Crystal record: Ca4Mg2Sb3As (Cm)

This crystal was built from Sr2MgSb2 (Cmc21; itself a constructed crystal) by replacing 25% of the Sb by As in an ordered pattern, then replacing Sr by Ca.

We optimised the atoms and lattice with plane-wave r2SCAN in our DFT code, keeping the symmetry. We then ran the hybrid HSE06 (our DFT code) on the result. For comparison we relaxed it with PBEsol (our DFT code).

Computing times, on virtual CPUs of a shared AMD EPYC server
Method | k-points | One run
r2SCAN (our DFT code) | 6×3×6 | 1.9 min on 1 CPU
PBEsol (our DFT code) | 6×3×6 | 73 s on 1 CPU
mBEEF (VASP) | 6×3×6 | not given
LAK (VASP) | 6×3×6 | not given
HSE06 (our DFT code) | 3×2×3 | 2 min on 1 CPU
HSE12s+SOC (our DFT code) | 3×2×3 | 5.7 min on 4 CPUs
One run is the wall time to compute the 10-atom cell from scratch, at fixed geometry with those k-points, plus any analysis of its bands, orbitals and charges, which differs between methods.

Spin-orbit coupling is left out of the properties listed below, though the crystal holds Sb.

Monoclinic, Cm (No. 8), with a = 16.934 Å, b = 4.513 Å, c = 7.645 Å, β = 90.3°
Mg 2a (0.5962, 0, 0.348), 2a (0.3998, 0, 0.843)
Ca 2a (0.9616, 0, 0.512), 2a (0.0312, 0, 0.006), 2a (0.7986, 0, 0.144), 2a (0.2078, 0, 0.669)
As 2a (0.8270, 0, 0.757)
Sb 2a (0.1796, 0, 0.250), 2a (0.5649, 0, 0.718), 2a (0.4334, 0, 0.217)

Property | Method and value
Band gap (eV) | r2SCAN gives 1.26, HSE06 gives 1.47, PBEsol gives 0.76
Formation energy (eV/atom) | r2SCAN gives −1.113, PBEsol gives −0.938
Volume per atom (Å³) | r2SCAN gives 29.22, PBEsol gives 28.25
Mean static permittivity | r2SCAN gives 15.5
Bulk modulus (GPa) | PBEsol gives 39
Harmonic-mean electron mass (m_e) | r2SCAN gives 0.328

In r2SCAN the gap is indirect; the valence edge is mainly Sb p.

At 0 K, r2SCAN finds no imaginary vibration at the zone centre.